Relaxed surfaces of TeFCs3 (Pm-3m)

Miller indices refer to the conventional cell with roughly a = 5.8 Å. A slab's termination, or an adsorbate's site, needn't be the most stable one. Unless it was free, the lattice is the bulk crystal's, which may come from another functional.

A (110) slab (12 Cs, 4 F and 4 Te atoms), relaxed in r2SCAN+rVV10:
20
Lattice="5.7746 0 0 0 8.1665 0 0 0 32.7131" pbc="T T F"
Cs 2.887 2.633 8.558
F 2.887 0.233 10.067
Cs 0 7.964 10.274
Te 0 3.899 10.452
Cs 2.887 6.007 12.061
Cs 2.887 1.849 12.465
F 2.887 4.1 14.287
Te 0 8.055 14.3
Cs 0 4.026 14.358
Cs 2.887 6.179 16.261
Cs 2.887 2.096 16.452
F 2.887 0.017 18.426
Te 0 3.972 18.413
Cs 0 8.109 18.355
Cs 2.887 5.932 20.248
Cs 2.887 1.924 20.652
Te 0 7.982 22.261
Cs 0 3.88 22.44
F 2.887 4.316 22.646
Cs 2.887 6.716 24.155

A (100) slab (18 Cs, 6 F and 6 Te atoms), relaxed in r2SCAN+rVV10 with the first 16 atoms held:
30
Lattice="5.7746 0 0 0 11.5492 0 0 0 33.7038" pbc="T T F"
Cs 2.887 0 13.965
Cs 0 2.887 13.965
F 2.887 2.887 13.965
Cs 2.887 5.775 13.965
Cs 0 8.662 13.965
F 2.887 8.662 13.965
Te 0 0 16.852
Cs 2.887 2.887 16.852
Te 0 5.775 16.852
Cs 2.887 8.662 16.852
Cs 2.887 0 19.739
Cs 0 2.887 19.739
F 2.887 2.887 19.739
Cs 2.887 5.775 19.739
Cs 0 8.662 19.739
F 2.887 8.662 19.739
F 2.887 3.128 8.196
Cs 0 2.424 8.402
Cs 2.887 5.79 8.603
Te 0 5.686 10.999
Cs 2.887 8.979 10.996
Cs 2.887 2.643 11.061
Te 0 11.542 11.273
Te 0 5.768 22.431
Cs 2.887 8.418 22.643
Cs 2.887 3.204 22.708
Te 0 11.461 22.705
Cs 2.887 0.015 25.101
Cs 0 8.198 25.301
F 2.887 8.902 25.508

A (211) slab (18 Cs, 6 F and 6 Te atoms), relaxed in r2SCAN+rVV10 with the first 12 atoms held:
30
Lattice="8.1665 0 0 0 10.0019 0 0 0 30.5248" pbc="T T F"
Cs 2.042 3.334 12.905
Cs 6.125 3.334 12.905
F 0 1.667 14.084
Te 0 6.668 14.084
Cs 4.083 6.668 14.084
Cs 2.042 0 15.262
Cs 6.125 0 15.262
Cs 0 3.334 16.441
Te 4.083 3.334 16.441
F 4.083 8.335 16.441
Cs 2.042 6.668 17.62
Cs 6.125 6.668 17.62
Cs 6.615 0.304 8.296
Cs 3.765 2.973 9.434
F 8.049 8.369 9.408
Te 8.106 3.397 9.616
Cs 1.956 6.752 10.424
Cs 6.224 6.609 10.639
F 4.006 4.942 11.525
Cs 0.206 -0.001 11.724
Te 4.231 9.936 11.697
Cs 4.29 0.001 18.8
Te 0.148 0.066 18.828
F 8.089 5.06 19
Cs 2.141 3.393 19.886
Cs 6.04 3.25 20.101
Te 4.023 6.605 20.909
F 3.966 1.633 21.117
Cs 7.848 7.029 21.091
Cs 2.532 9.698 22.229

A (221) slab (36 Cs, 12 F and 12 Te atoms), relaxed in r2SCAN+rVV10 with the first 26 atoms held:
60
Lattice="12.9124 0 0 -5.165 15.4949 0 0 0 27.9292" pbc="T T F"
Cs 6.456 0 12.04
F -1.291 3.874 12.04
Cs 5.165 3.874 12.04
Cs 3.874 7.747 12.04
F -3.874 11.621 12.04
Cs 2.582 11.621 12.04
Te 2.582 0.861 13.002
Cs 1.291 4.735 13.002
Te 0 8.608 13.002
Cs -1.291 12.482 13.002
Cs 11.621 1.722 13.965
F 3.874 5.595 13.965
Cs 10.33 5.595 13.965
Cs 9.039 9.469 13.965
F 1.291 13.343 13.965
Cs 7.747 13.343 13.965
Te 7.747 2.582 14.927
Cs 6.456 6.456 14.927
Te 5.165 10.33 14.927
Cs 3.874 14.204 14.927
Cs 3.874 3.443 15.889
Cs 2.582 7.317 15.889
F 9.039 7.317 15.889
Cs 1.291 11.191 15.889
Cs 0 15.064 15.889
F 6.456 15.064 15.889
F 1.628 0.49 8.401
Cs 6.032 5.063 8.449
Cs 3.554 12.907 8.411
Cs 4.25 0.995 8.726
Cs 1.618 9.068 8.982
Te 2.474 5.351 9.433
Te -0.022 12.698 9.42
F 3.883 10.364 9.824
F 6.45 2.579 9.874
Cs 0.28 2.168 10.008
Cs -3.835 13.896 10.066
Cs -1.19 6.083 10.284
Cs -2.452 9.908 10.261
Te 7.924 6.949 11.108
Cs 8.98 2.849 11.155
Cs 6.361 10.698 11.165
Te 5.223 14.618 11.23
Cs 1.414 0.46 16.748
Te -0.038 4.282 16.716
Cs -1.157 8.057 16.795
Te -2.76 11.969 16.806
Cs 7.629 9.027 17.652
Cs 6.344 12.85 17.659
Cs 10.232 1.37 17.855
Cs 8.807 5.002 17.934
F 3.637 1.633 18.059
F 0.997 9.399 18.096
Te 5.159 6.248 18.491
Te 2.715 13.6 18.518
Cs 3.596 9.717 18.937
Cs 6.331 1.68 19.221
F 8.734 2.846 19.53
Cs 2.461 3.893 19.477
Cs -0.245 11.607 19.521

A (221) slab (36 Cs, 12 F and 12 Te atoms), relaxed in r2SCAN+rVV10 with the first 24 atoms held:
60
Lattice="8.1665 0 0 0 24.4996 0 0 0 27.9292" pbc="T T F"
Te 0 10.889 12.04
Cs 4.083 10.889 12.04
Cs 0 23.138 12.04
Te 4.083 23.138 12.04
F 0 1.361 13.002
Cs 2.042 7.486 13.002
Cs 6.125 7.486 13.002
F 4.083 13.611 13.002
Cs 2.042 19.736 13.002
Cs 6.125 19.736 13.002
Cs 0 4.083 13.965
Te 4.083 4.083 13.965
Te 0 16.333 13.965
Cs 4.083 16.333 13.965
Cs 2.042 0.681 14.927
Cs 6.125 0.681 14.927
F 0 6.805 14.927
Cs 2.042 12.93 14.927
Cs 6.125 12.93 14.927
F 4.083 19.055 14.927
Cs 0 9.528 15.889
Te 4.083 9.528 15.889
Te 0 21.777 15.889
Cs 4.083 21.777 15.889
Cs 4.083 0.443 7.681
Te 0 24.162 8.39
F 4.083 2.678 9.185
Cs 1.864 8.86 9.26
Cs 6.303 8.86 9.26
F 0 15.017 9.317
Cs 2.152 21.226 9.271
Cs 6.014 21.226 9.271
Cs 0 17.711 9.657
Cs 4.083 5.208 10.176
Te 0 5.887 10.219
Te 4.083 17.851 10.304
F 4.083 8.296 10.766
Cs 1.956 1.931 10.873
Cs 6.211 1.931 10.873
F 0 20.392 10.896
Cs 2.02 14.573 11.021
Cs 6.147 14.573 11.021
Cs 2.064 5.843 16.908
Cs 6.103 5.843 16.908
F 4.083 0.024 17.034
Cs 2.127 18.485 17.056
Cs 6.039 18.485 17.056
F 0 12.12 17.163
Te 0 2.565 17.625
Te 4.083 14.53 17.71
Cs 0 15.208 17.753
Cs 4.083 2.705 18.272
F 4.083 5.4 18.612
Cs 2.22 11.557 18.669
Cs 5.947 11.557 18.669
F 0 17.738 18.744
Cs 1.931 23.69 18.658
Cs 6.236 23.69 18.658
Te 4.083 20.754 19.539
Cs 0 19.973 20.248

A (110) slab (18 Cs, 6 F and 6 Te atoms), relaxed in r2SCAN+rVV10 with the first 8 atoms held:
30
Lattice="5.7746 0 0 0 8.1665 0 0 0 40.8796" pbc="T T F"
Cs 0 0 18.398
F 2.887 0 18.398
Te 0 4.083 18.398
Cs 2.887 2.042 20.44
Cs 2.887 6.125 20.44
Te 0 0 22.481
Cs 0 4.083 22.481
F 2.887 4.083 22.481
Cs 2.887 2.681 8.555
F 2.887 0.27 10.058
Cs 0 8.004 10.273
Te 0 3.955 10.447
Cs 2.887 6.06 12.078
Cs 2.887 1.893 12.444
F 2.887 4.122 14.274
Te 0 8.113 14.319
Cs 0 4.092 14.352
Cs 2.887 6.158 16.309
Cs 2.887 2.093 16.393
Cs 2.887 6.176 24.486
Cs 2.887 2.074 24.57
Cs 0 0.009 26.527
F 2.887 0.039 26.606
Te 0 4.03 26.561
Cs 2.887 5.977 28.436
Cs 2.887 1.976 28.801
Te 0 8.038 30.432
Cs 0 3.921 30.606
F 2.887 4.353 30.821
Cs 2.887 6.765 32.325
